Relaxed structures from a DFT study of a free-standing 1.11 nm thick (001) film of NiSi (Pnma); 16 atomic layers, both faces Si-terminated and cut 0.59 Å above the next Ni layer

They can include metastable forms, forms that only their symmetry keeps from distorting, and reference structures, such as a clean host or a free molecule. Many lattices were held, and may come from another functional.

A film (8 Ni and 8 Si atoms), relaxed in PBEsol:
16
Lattice="3.3378 0 0 0 5.1166 0 0 0 25.2" pbc="T T F"
Si 0.834 4.152 7.774
Ni 2.503 2.664 8.175
Ni 2.503 0.066 8.831
Si 0.834 1.637 9.323
Si 2.503 3.488 10.331
Ni 0.834 5.077 10.876
Ni 0.834 2.509 11.562
Si 2.503 0.919 12.126
Si 0.834 4.198 13.074
Ni 2.503 2.607 13.638
Ni 2.503 0.04 14.324
Si 0.834 1.629 14.869
Si 2.503 3.479 15.877
Ni 0.834 5.05 16.369
Ni 0.834 2.452 17.025
Si 2.503 0.965 17.426

A film (8 Ni and 8 Si atoms), relaxed in r2SCAN:
16
Lattice="3.3378 0 0 0 5.1166 0 0 0 25.2" pbc="T T F"
Si 0.834 4.151 7.721
Ni 2.503 2.668 8.158
Ni 2.503 0.056 8.795
Si 0.834 1.632 9.294
Si 2.503 3.492 10.302
Ni 0.834 5.088 10.875
Ni 0.834 2.519 11.542
Si 2.503 0.919 12.136
Si 0.834 4.197 13.064
Ni 2.503 2.597 13.658
Ni 2.503 0.029 14.325
Si 0.834 1.624 14.898
Si 2.503 3.484 15.906
Ni 0.834 5.061 16.405
Ni 0.834 2.449 17.042
Si 2.503 0.965 17.479
